Relaxed structures from a DFT study of these cases:
- a regular Si-Si bond with added F near the interface of nitrided SiO2 on Si(001)
- a regular Si-Si bond near the interface of nitrided SiO2 on Si(001)

They can include metastable forms and reference structures, such as a clean host or a free molecule. Learned potentials proposed many of the starting structures, and made any amorphous part.

A periodic cell (FH5N9O79Si169, charge -1), relaxed in r2SCAN:
263
Lattice="12.1738 0 0 0 12.1738 0 0.1774 0.0424 29.7856" pbc="T T T"
O 0.745 5.767 0.125
O 4.859 9.851 0.165
O 7.214 2.596 0.296
Si 10.698 11.72 0.335
Si 1.614 0.288 0.369
Si 4.033 5.386 0.548
Si 8.764 3.048 0.554
O 1.288 3.409 0.633
Si 10.77 7.882 0.596
Si 6.359 10.365 0.607
Si 5.782 1.915 0.661
Si 8.489 6.998 0.729
Si 3.415 9.281 0.723
Si 0.075 6.339 1.554
Si 9.791 1.26 1.73
Si 1.412 2.211 1.745
Si 10.942 9.877 1.809
Si 4.855 3.667 1.896
Si 8.612 4.965 1.882
Si 3.756 7.293 1.873
Si 7.346 8.646 1.901
Si 6.104 0.039 1.996
Si 2.417 10.938 1.966
Si 11.642 1.847 3.096
Si 10.559 5.444 3.087
Si 1.836 6.759 3.12
Si 8.025 0.621 3.212
Si 3.079 2.978 3.245
Si 6.737 4.328 3.193
Si 5.554 7.923 3.241
Si 9.161 9.291 3.242
Si 0.593 10.308 3.245
Si 4.239 11.648 3.295
Si 9.852 7.334 4.439
Si 0.033 0.033 4.526
Si 7.378 2.48 4.527
Si 11.055 3.653 4.519
Si 2.429 4.89 4.484
Si 6.146 6.111 4.597
Si 1.247 8.511 4.582
Si 4.894 9.767 4.566
Si 3.7 1.254 4.681
Si 8.573 11.035 4.656
Si 1.835 0.633 5.945
Si 5.574 1.867 5.941
Si 9.205 3.086 5.885
Si 0.66 4.284 5.91
Si 4.269 5.497 5.881
Si 8.024 6.73 5.866
Si 11.592 7.929 5.913
Si 3.08 9.143 5.922
Si 6.717 10.391 5.937
Si 10.423 11.624 5.954
Si 7.373 8.546 7.248
Si 6.134 0.034 7.307
Si 9.8 1.276 7.283
Si 1.258 2.475 7.292
Si 4.915 3.694 7.268
Si 8.597 4.914 7.257
Si 12.209 6.111 7.265
Si 3.69 7.315 7.274
Si 11.012 9.767 7.28
Si 2.468 10.971 7.276
Si 7.979 0.639 8.636
Si 3.096 3.072 8.639
Si 6.747 4.318 8.614
Si 10.403 5.521 8.642
Si 1.856 6.719 8.63
Si 5.538 7.936 8.613
Si 9.176 9.168 8.633
Si 0.662 10.366 8.643
Si 4.29 11.591 8.639
Si 11.611 1.879 8.656
Si 12.224 0.028 9.987
Si 3.671 1.235 9.997
Si 7.361 2.477 9.962
Si 11.018 3.712 10.005
Si 2.487 4.907 9.995
Si 6.141 6.133 10
Si 9.779 7.346 10.003
Si 1.263 8.543 10.002
Si 4.917 9.761 9.99
Si 8.575 10.987 10.003
Si 5.522 1.855 11.295
Si 9.18 3.108 11.327
Si 10.414 11.588 11.349
Si 1.849 0.628 11.382
Si 0.683 4.281 11.369
Si 4.295 5.567 11.361
Si 7.96 6.728 11.375
Si 11.607 7.959 11.359
Si 3.09 9.142 11.363
Si 6.737 10.387 11.358
Si 9.832 1.281 12.641
Si 4.924 3.696 12.612
Si 6.122 0.063 12.693
Si 8.566 4.893 12.735
Si 12.242 6.128 12.682
Si 7.333 8.557 12.726
Si 10.989 9.774 12.745
Si 2.447 10.948 12.724
Si 1.255 2.45 12.763
Si 3.709 7.378 12.801
Si 7.995 0.753 13.954
Si 3.171 3.062 14.009
Si 6.677 4.277 14.032
Si 10.463 5.462 14.03
Si 4.276 11.579 14.044
Si 11.577 1.847 14.125
Si 1.835 6.73 14.116
Si 9.155 9.148 14.083
Si 0.643 10.321 14.142
Si 5.555 7.994 14.178
Si 8.501 11.083 15.27
Si 3.772 1.251 15.39
Si 7.414 2.537 15.411
Si 2.503 4.84 15.362
Si 6.141 6.068 15.448
Si 9.774 7.245 15.354
Si 10.932 3.681 15.508
Si 4.96 9.888 15.542
Si 12.237 12.161 15.48
Si 1.186 8.503 15.579
Si 5.79 1.317 16.621
Si 8.838 4.023 16.642
Si 1.858 0.919 16.719
Si 0.815 3.883 16.672
Si 4.169 5.822 16.701
Si 7.992 6.705 16.718
Si 6.619 11.22 16.685
Si 10.215 11.84 16.655
Si 3.191 8.888 16.79
F 9.861 1.229 16.926
Si 11.381 8.012 16.861
H 10.823 9.391 16.896
O 3.694 7.354 17.032
O 7.287 8.353 16.986
O 1.316 2.397 17.219
H 5.557 1.804 18.009
O 0.723 4.875 17.966
O 2.299 12.16 18.005
O 8.913 3.51 18.235
O 4.256 5.165 18.204
N 9.983 11.179 18.246
N 7.211 10.765 18.32
Si 7.079 9.031 18.444
N 3.034 9.495 18.434
O 0.433 10.416 18.407
Si 1.968 10.789 18.811
Si 8.419 6.644 19.018
O 5.593 8.719 18.999
Si 8.495 11.645 19.058
O 8.275 1.1 19.194
Si 11.199 7.422 19.243
Si 11.221 10.505 19.24
O 8.143 8.24 19.412
Si 8.374 2.703 19.508
Si 0.855 5.199 19.538
O 7.17 5.784 19.582
Si 4.104 8.73 19.584
Si 3.829 5.584 19.718
N 9.966 6.175 19.688
O 0.445 6.767 19.733
O 3.729 7.188 19.937
O 6.884 3.204 19.988
O 2.362 4.965 20.067
N 10.986 8.964 20.081
O 11.904 4.317 20.308
O 1.985 11.033 20.411
O 11.336 11.662 20.397
Si 6.547 4.685 20.571
O 8.742 11.175 20.6
Si 10.374 4.76 20.695
O 4.949 4.91 20.682
N 9.409 3.258 20.814
O 4.067 9.609 20.961
Si 10.076 11.648 21.42
Si 2.936 10.559 21.626
Si 10.736 8.972 21.804
O 7.332 4.957 21.973
O 9.842 0.86 22.127
O 10.485 5.309 22.247
Si 9.324 2.369 22.318
O 9.437 8.136 22.274
O 3.487 11.924 22.298
O 10.455 10.457 22.424
O 12.039 8.452 22.622
O 2.175 9.695 22.753
O 7.86 2.217 23.049
O 5.851 0.494 23.089
O 10.385 2.98 23.364
Si 7.037 5.631 23.403
Si 10.983 4.465 23.535
O 5.438 5.529 23.484
Si 4.311 0.306 23.554
O 0.419 4.424 23.613
O 7.422 7.198 23.563
Si 0.963 9.101 23.618
Si 8.74 8.135 23.742
Si 6.993 1.214 23.992
O 2.89 5.236 24.012
O 3.853 1.76 24.148
O 8.394 9.625 24.315
O 7.915 0.053 24.586
O 7.771 4.771 24.568
Si 4.362 5.423 24.648
O 1.452 7.915 24.606
O 0.39 10.276 24.562
Si 1.565 4.632 24.717
H 9.641 7.499 24.696
O 4.153 11.39 24.745
O 10.367 5.023 24.92
O 10.294 11.433 25.081
O 6.183 1.944 25.239
Si 8.74 10.975 25.154
Si 4.625 2.446 25.431
O 1.875 3.285 25.548
O 4.653 4.068 25.492
O 4.503 6.775 25.527
Si 8.971 4.629 25.649
Si 11.673 10.912 25.733
O 1.09 5.645 25.861
O 5.357 9.379 25.892
Si 0.903 7.22 25.959
Si 4.355 10.643 26.145
O 11.506 7.441 26.222
O 9.046 3.128 26.256
Si 5.262 7.854 26.471
O 0.358 12.053 26.485
O 2.974 9.992 26.713
O 8.376 10.746 26.713
O 6.743 7.349 26.794
N 3.767 2.031 26.892
O 8.723 5.639 26.868
O 11.27 9.878 26.903
Si 2.288 2.925 27.074
O 1.703 7.76 27.243
O 9.219 8.19 27.253
Si 10.817 8.401 27.318
O 4.851 11.735 27.254
O 10.795 1.479 27.475
Si 8.15 7.003 27.486
Si 9.391 2.256 27.584
O 1.149 2.02 27.738
Si 2.866 8.732 27.738
Si 12.243 0.839 27.761
H 7.264 1.333 27.779
O 4.301 7.959 27.777
N 8.23 1.037 27.852
Si 4.207 0.838 28.045
O 2.343 4.24 28.046
Si 8.444 11.539 28.122
O 9.539 3.305 28.83
O 11.349 8.09 28.798
O 9.863 11.32 28.899
O 2.945 0.408 28.968
O 5.345 1.478 29.002
O 7.292 10.845 29.022
O 7.929 6.798 29.06
H 5.114 5.627 29.17
O 2.554 9.19 29.242
N 0.211 0.103 29.343
Si 2.092 4.7 29.6

A periodic cell (FH5N9O79Si169, charge -1), relaxed in r2SCAN:
263
Lattice="12.1738 0 0 0 12.1738 0 0.1774 0.0424 29.7856" pbc="T T T"
O 0.752 5.773 0.129
O 4.87 9.852 0.171
O 7.219 2.605 0.303
Si 10.706 11.725 0.339
Si 1.622 0.294 0.371
Si 8.77 3.054 0.562
O 1.294 3.412 0.635
Si 4.038 5.39 0.551
Si 10.775 7.889 0.596
Si 6.368 10.366 0.615
Si 5.787 1.921 0.664
Si 8.494 7.005 0.731
Si 3.424 9.285 0.728
Si 0.081 6.347 1.557
Si 9.797 1.265 1.736
Si 1.418 2.216 1.748
Si 10.949 9.882 1.814
Si 4.86 3.672 1.901
Si 8.618 4.973 1.887
Si 3.763 7.296 1.876
Si 7.355 8.65 1.911
Si 6.112 0.044 1.999
Si 2.425 10.943 1.969
Si 11.649 1.852 3.1
Si 10.566 5.452 3.092
Si 1.843 6.766 3.123
Si 8.032 0.626 3.219
Si 3.084 2.982 3.25
Si 6.743 4.334 3.198
Si 5.561 7.927 3.247
Si 0.6 10.314 3.249
Si 9.17 9.297 3.252
Si 4.247 11.652 3.298
Si 9.863 7.34 4.449
Si 0.039 0.039 4.532
Si 7.384 2.486 4.533
Si 11.062 3.659 4.523
Si 2.435 4.896 4.486
Si 6.154 6.116 4.603
Si 1.256 8.518 4.588
Si 4.901 9.772 4.571
Si 3.705 1.257 4.685
Si 8.581 11.041 4.665
Si 5.578 1.871 5.946
Si 9.213 3.091 5.89
Si 0.668 4.29 5.914
Si 4.274 5.503 5.882
Si 8.033 6.735 5.87
Si 11.606 7.934 5.923
Si 3.088 9.151 5.929
Si 6.724 10.394 5.944
Si 1.841 0.638 5.953
Si 10.433 11.629 5.964
Si 6.14 0.039 7.312
Si 9.808 1.283 7.293
Si 1.266 2.483 7.297
Si 4.916 3.7 7.27
Si 8.607 4.919 7.26
Si 0.05 6.115 7.277
Si 3.694 7.32 7.276
Si 7.383 8.549 7.255
Si 11.026 9.771 7.291
Si 2.475 10.978 7.287
Si 7.984 0.64 8.642
Si 3.099 3.086 8.65
Si 6.753 4.319 8.608
Si 10.412 5.529 8.646
Si 1.872 6.724 8.648
Si 5.543 7.935 8.61
Si 9.188 9.17 8.641
Si 4.297 11.605 8.648
Si 11.621 1.889 8.663
Si 0.675 10.366 8.661
Si 0.064 0.039 9.992
Si 3.678 1.255 10.009
Si 7.363 2.481 9.961
Si 11.032 3.725 10.012
Si 2.501 4.916 10.024
Si 6.143 6.127 9.993
Si 9.794 7.349 10.015
Si 1.271 8.54 10.026
Si 4.918 9.761 9.981
Si 8.589 10.99 10.01
Si 5.533 1.869 11.31
Si 9.185 3.113 11.315
Si 6.744 10.364 11.342
Si 1.862 0.637 11.393
Si 0.681 4.308 11.394
Si 4.327 5.558 11.388
Si 7.958 6.719 11.36
Si 11.61 7.965 11.39
Si 3.11 9.139 11.374
Si 10.431 11.599 11.355
Si 9.853 1.308 12.635
Si 6.115 0.037 12.659
Si 4.962 3.697 12.675
Si 8.582 4.894 12.721
Si 12.238 6.143 12.741
Si 7.332 8.531 12.714
Si 2.444 10.943 12.724
Si 1.276 2.472 12.764
Si 3.721 7.368 12.814
Si 11.007 9.799 12.762
Si 7.993 0.728 13.892
Si 3.176 3.084 14.041
Si 4.284 11.568 14.026
Si 11.589 1.908 14.122
Si 6.746 4.302 14.09
Si 10.397 5.545 14.07
Si 1.848 6.773 14.148
Si 9.128 9.181 14.05
Si 5.573 7.983 14.198
Si 0.656 10.355 14.169
Si 8.449 11.096 15.243
Si 3.747 1.228 15.369
Si 7.362 2.434 15.368
Si 2.521 4.882 15.39
Si 9.863 7.38 15.409
Si 12.176 0.042 15.457
Si 11.074 3.81 15.501
Si 6.18 6.071 15.526
Si 4.942 9.887 15.548
Si 1.137 8.506 15.63
H 10.874 9.735 16.295
Si 10.374 11.114 16.522
Si 5.737 1.291 16.63
Si 1.831 0.882 16.688
Si 9.266 2.901 16.665
Si 7.992 6.993 16.718
Si 6.594 11.227 16.693
Si 0.905 3.904 16.759
Si 4.176 5.825 16.764
Si 11.689 7.216 16.824
Si 3.171 8.881 16.794
O 7.289 8.5 17.018
F 9.932 1.475 17.06
O 3.743 7.371 17.055
O 1.353 2.368 17.188
H 5.557 1.843 18
O 2.283 12.128 17.97
O 8.85 3.499 18.148
O 0.914 4.674 18.177
N 9.99 11.1 18.228
O 4.19 5.17 18.27
N 7.206 10.822 18.337
N 3.036 9.493 18.441
O 0.426 10.373 18.39
Si 7.08 9.108 18.522
Si 1.952 10.773 18.798
Si 8.447 6.666 19.017
O 5.601 8.755 19.037
Si 8.545 11.666 19.019
O 8.317 1.127 19.166
Si 11.245 7.397 19.203
Si 11.228 10.459 19.248
O 8.145 8.259 19.429
Si 8.378 2.724 19.507
O 7.189 5.788 19.534
Si 4.101 8.757 19.604
Si 0.903 5.176 19.692
N 9.97 6.169 19.695
Si 3.83 5.61 19.799
O 0.464 6.741 19.799
O 6.895 3.23 19.979
O 3.751 7.218 19.976
N 11.014 8.932 20.091
O 2.4 5.006 20.281
O 11.912 4.332 20.444
O 1.971 11.048 20.395
O 11.345 11.65 20.371
Si 6.579 4.718 20.566
O 8.758 11.208 20.574
Si 10.37 4.795 20.739
O 4.993 4.948 20.717
N 9.413 3.278 20.799
O 4.062 9.649 20.97
Si 10.094 11.651 21.402
Si 2.913 10.587 21.621
Si 10.738 8.959 21.801
O 7.375 5.003 21.957
O 9.877 0.873 22.103
Si 9.338 2.371 22.305
O 10.43 5.338 22.296
O 9.423 8.144 22.27
O 3.458 11.95 22.303
O 10.459 10.456 22.406
O 12.021 8.439 22.655
O 2.149 9.711 22.736
O 7.868 2.208 23.025
O 5.84 0.505 23.079
O 10.389 2.99 23.356
Si 7.059 5.637 23.403
O 5.461 5.511 23.481
Si 4.301 0.322 23.551
O 0.416 4.45 23.615
Si 10.978 4.477 23.554
O 7.425 7.205 23.59
Si 0.954 9.111 23.621
Si 8.747 8.141 23.748
Si 6.991 1.218 23.977
O 2.902 5.238 24.001
O 3.851 1.776 24.149
O 8.403 9.63 24.322
O 7.907 0.054 24.578
O 7.795 4.763 24.555
Si 4.375 5.427 24.639
O 1.468 7.939 24.614
O 0.386 10.291 24.561
Si 1.574 4.646 24.711
H 9.66 7.505 24.691
O 4.151 11.403 24.742
O 10.383 5.007 24.959
O 10.293 11.453 25.08
O 6.188 1.958 25.224
Si 8.741 10.985 25.155
Si 4.631 2.458 25.43
O 1.876 3.297 25.545
O 4.658 4.08 25.498
O 4.517 6.787 25.506
Si 8.972 4.622 25.662
Si 11.669 10.923 25.733
O 1.117 5.663 25.859
O 5.359 9.392 25.886
Si 0.915 7.235 25.961
Si 4.358 10.656 26.141
O 11.515 7.445 26.222
O 9.034 3.122 26.268
Si 5.265 7.865 26.459
O 0.358 12.057 26.49
O 2.979 10.007 26.716
O 8.38 10.757 26.714
O 6.743 7.362 26.796
N 3.773 2.041 26.891
O 8.704 5.635 26.875
O 11.261 9.883 26.896
Si 2.291 2.935 27.07
O 9.223 8.185 27.247
O 1.702 7.778 27.251
Si 10.82 8.404 27.315
O 4.858 11.747 27.25
O 10.797 1.483 27.482
Si 8.148 7.007 27.489
Si 9.392 2.256 27.596
O 1.154 2.026 27.734
Si 2.872 8.743 27.738
Si 12.247 0.846 27.764
H 7.267 1.333 27.802
O 4.302 7.963 27.764
N 8.233 1.038 27.87
Si 4.213 0.849 28.044
O 2.346 4.247 28.047
Si 8.451 11.539 28.129
O 9.544 3.31 28.838
O 11.35 8.101 28.797
O 9.872 11.321 28.903
O 2.952 0.417 28.969
O 5.351 1.487 29.004
O 7.302 10.839 29.027
O 7.929 6.81 29.064
H 5.121 5.631 29.173
O 2.566 9.198 29.244
N 0.218 0.11 29.347
Si 2.098 4.704 29.602

A periodic cell (FH5N9O79Si169, charge +1), relaxed in r2SCAN:
263
Lattice="12.1738 0 0 0 12.1738 0 0.1774 0.0424 29.7856" pbc="T T T"
O 0.748 5.768 0.135
O 4.865 9.845 0.172
O 7.215 2.587 0.308
Si 10.694 11.725 0.336
Si 1.61 0.288 0.369
Si 4.038 5.386 0.549
Si 8.762 3.049 0.552
O 1.296 3.411 0.64
Si 10.77 7.874 0.599
Si 6.36 10.367 0.613
Si 5.78 1.911 0.664
Si 8.488 6.996 0.729
Si 3.419 9.277 0.725
Si 0.078 6.337 1.561
Si 9.792 1.263 1.732
Si 1.414 2.21 1.745
Si 10.944 9.874 1.805
Si 4.855 3.665 1.897
Si 8.612 4.963 1.883
Si 3.76 7.289 1.876
Si 7.35 8.645 1.903
Si 6.101 0.037 2.005
Si 2.417 10.935 1.965
Si 11.644 1.843 3.096
Si 10.561 5.436 3.088
Si 1.842 6.754 3.123
Si 8.027 0.618 3.212
Si 3.082 2.972 3.247
Si 6.738 4.322 3.192
Si 5.56 7.918 3.241
Si 9.168 9.283 3.242
Si 0.594 10.3 3.243
Si 4.237 11.64 3.298
Si 9.858 7.324 4.439
Si 0.035 0.027 4.523
Si 7.379 2.475 4.527
Si 11.058 3.646 4.52
Si 2.433 4.883 4.483
Si 6.15 6.103 4.596
Si 1.252 8.505 4.583
Si 4.897 9.759 4.566
Si 3.7 1.247 4.682
Si 8.578 11.028 4.653
Si 1.835 0.624 5.944
Si 5.575 1.86 5.939
Si 9.208 3.078 5.883
Si 0.666 4.276 5.909
Si 4.273 5.488 5.877
Si 8.029 6.718 5.862
Si 11.601 7.915 5.913
Si 3.086 9.133 5.924
Si 6.723 10.38 5.933
Si 10.428 11.614 5.952
Si 7.375 8.532 7.241
Si 6.141 0.026 7.299
Si 9.805 1.269 7.277
Si 1.266 2.468 7.29
Si 4.918 3.686 7.267
Si 8.602 4.904 7.256
Si 0.044 6.097 7.27
Si 3.692 7.3 7.273
Si 11.017 9.753 7.274
Si 2.473 10.963 7.273
Si 7.985 0.632 8.628
Si 11.618 1.873 8.646
Si 3.102 3.066 8.644
Si 6.752 4.305 8.61
Si 10.408 5.509 8.641
Si 1.867 6.699 8.64
Si 5.542 7.916 8.607
Si 9.18 9.148 8.622
Si 0.668 10.345 8.636
Si 4.298 11.585 8.629
Si 0.066 0.019 9.962
Si 3.7 1.231 9.993
Si 7.37 2.467 9.96
Si 11.027 3.7 10.004
Si 2.497 4.891 10.02
Si 6.141 6.112 9.999
Si 9.78 7.33 10.002
Si 1.264 8.523 10.004
Si 4.91 9.744 9.968
Si 8.576 10.97 9.98
Si 1.873 0.611 11.35
Si 5.547 1.849 11.311
Si 9.189 3.101 11.325
Si 6.732 10.364 11.321
Si 10.424 11.574 11.307
Si 0.676 4.269 11.384
Si 4.316 5.541 11.385
Si 7.962 6.702 11.371
Si 11.604 7.939 11.363
Si 3.093 9.123 11.356
Si 9.841 1.255 12.607
Si 1.299 2.419 12.736
Si 4.971 3.683 12.661
Si 12.229 6.115 12.712
Si 7.303 8.535 12.69
Si 11.003 9.784 12.719
Si 2.46 10.942 12.703
Si 6.119 12.19 12.674
Si 8.577 4.877 12.75
Si 3.704 7.365 12.801
Si 8.015 0.68 13.91
Si 3.187 3.048 14.011
Si 9.134 9.162 13.998
Si 4.276 11.563 14.04
Si 11.616 1.769 14.057
Si 6.73 4.283 14.103
Si 10.444 5.46 14.079
Si 1.833 6.716 14.12
Si 0.652 10.336 14.121
Si 5.542 8.002 14.172
Si 9.758 7.334 15.341
Si 8.434 11.034 15.287
Si 3.742 1.224 15.384
Si 7.343 2.376 15.375
Si 11.113 3.599 15.423
Si 2.547 4.838 15.357
Si 6.157 6.116 15.484
Si 12.217 12.152 15.515
Si 1.213 8.527 15.557
Si 4.938 9.888 15.558
F 8.618 4.867 16.549
Si 9.116 3.32 16.59
H 10.901 9.604 16.602
Si 10.325 11.202 16.608
Si 5.72 1.281 16.663
Si 0.908 3.865 16.693
Si 4.182 5.831 16.713
Si 7.915 7.052 16.728
Si 6.572 11.223 16.735
Si 1.861 0.894 16.753
Si 11.405 8.07 16.819
Si 3.184 8.889 16.818
O 3.68 7.352 17.04
O 7.268 8.582 17.024
O 1.368 2.384 17.266
O 0.712 4.884 17.945
H 5.556 1.842 18.029
O 2.304 12.131 18.024
O 9.201 3.176 18.206
O 4.247 5.157 18.201
N 9.98 11.161 18.289
O 0.405 10.426 18.435
N 7.172 10.832 18.388
Si 7.033 9.126 18.548
N 3.002 9.473 18.462
Si 1.955 10.774 18.846
Si 8.402 6.726 19.015
O 5.556 8.733 19.022
Si 8.496 11.639 19.113
O 8.282 1.073 19.264
Si 11.181 7.483 19.275
Si 11.233 10.537 19.334
Si 8.452 2.665 19.548
Si 0.848 5.229 19.518
O 7.163 5.821 19.512
O 8.116 8.308 19.456
Si 4.069 8.724 19.628
Si 3.829 5.571 19.721
N 9.948 6.223 19.668
O 0.443 6.808 19.661
O 6.966 3.267 19.857
O 2.348 4.976 20.05
O 3.733 7.173 19.955
N 10.99 8.994 20.137
O 11.888 4.37 20.287
O 1.958 11.02 20.438
O 11.327 11.72 20.441
Si 6.575 4.71 20.521
O 4.971 4.881 20.644
O 8.767 11.15 20.639
Si 10.371 4.802 20.719
N 9.423 3.287 20.843
O 4.043 9.613 20.985
Si 10.073 11.67 21.484
Si 2.924 10.576 21.664
O 7.351 4.992 21.918
Si 10.741 8.987 21.876
O 9.813 0.892 22.148
O 10.493 5.349 22.256
O 9.433 8.157 22.306
O 3.488 11.948 22.294
Si 9.312 2.405 22.365
O 10.482 10.483 22.471
O 12.052 8.453 22.654
O 2.171 9.712 22.785
O 5.849 0.505 23.099
O 7.838 2.25 23.058
O 10.386 3.019 23.382
Si 7.037 5.634 23.374
O 5.444 5.476 23.453
O 7.382 7.213 23.522
Si 4.306 0.324 23.566
O 0.43 4.447 23.605
Si 10.997 4.502 23.555
Si 0.974 9.103 23.663
Si 8.695 8.145 23.764
Si 6.985 1.227 24.01
O 2.897 5.244 24.014
O 3.855 1.78 24.154
O 8.368 9.642 24.316
O 7.81 4.79 24.52
O 7.934 0.076 24.576
Si 4.377 5.422 24.638
O 1.479 7.911 24.623
O 0.384 10.268 24.597
Si 1.574 4.64 24.722
H 9.572 7.487 24.726
O 4.132 11.399 24.741
O 10.383 5.059 24.934
O 10.289 11.42 25.098
Si 8.729 10.986 25.169
O 6.181 1.95 25.256
Si 4.622 2.458 25.447
O 1.876 3.291 25.549
O 4.66 4.08 25.503
O 4.544 6.789 25.483
Si 8.977 4.648 25.645
Si 11.668 10.916 25.766
O 1.08 5.646 25.864
O 5.352 9.395 25.878
Si 0.906 7.221 25.974
Si 4.342 10.649 26.143
O 9.05 3.145 26.243
O 11.508 7.471 26.207
Si 5.269 7.869 26.453
O 0.354 12.069 26.492
O 2.966 9.989 26.711
O 8.353 10.757 26.72
O 6.752 7.382 26.787
N 3.763 2.041 26.901
O 8.704 5.652 26.857
O 11.274 9.893 26.947
Si 2.284 2.935 27.08
O 4.84 11.741 27.249
O 1.699 7.753 27.261
O 9.225 8.199 27.262
Si 10.822 8.406 27.33
O 10.79 1.494 27.478
Si 8.149 7.018 27.489
Si 9.386 2.271 27.577
O 1.145 2.034 27.748
Si 2.868 8.728 27.737
Si 12.237 0.855 27.768
N 8.223 1.053 27.84
H 7.258 1.348 27.763
O 4.301 7.952 27.754
Si 4.202 0.841 28.049
O 2.341 4.253 28.047
Si 8.434 11.557 28.127
O 9.527 3.318 28.826
O 11.355 8.062 28.802
O 9.853 11.338 28.903
O 2.939 0.408 28.97
O 5.341 1.473 29.009
O 7.286 10.865 29.033
O 7.927 6.801 29.061
H 5.126 5.631 29.177
O 2.564 9.184 29.243
N 0.206 0.111 29.348
Si 2.095 4.703 29.603
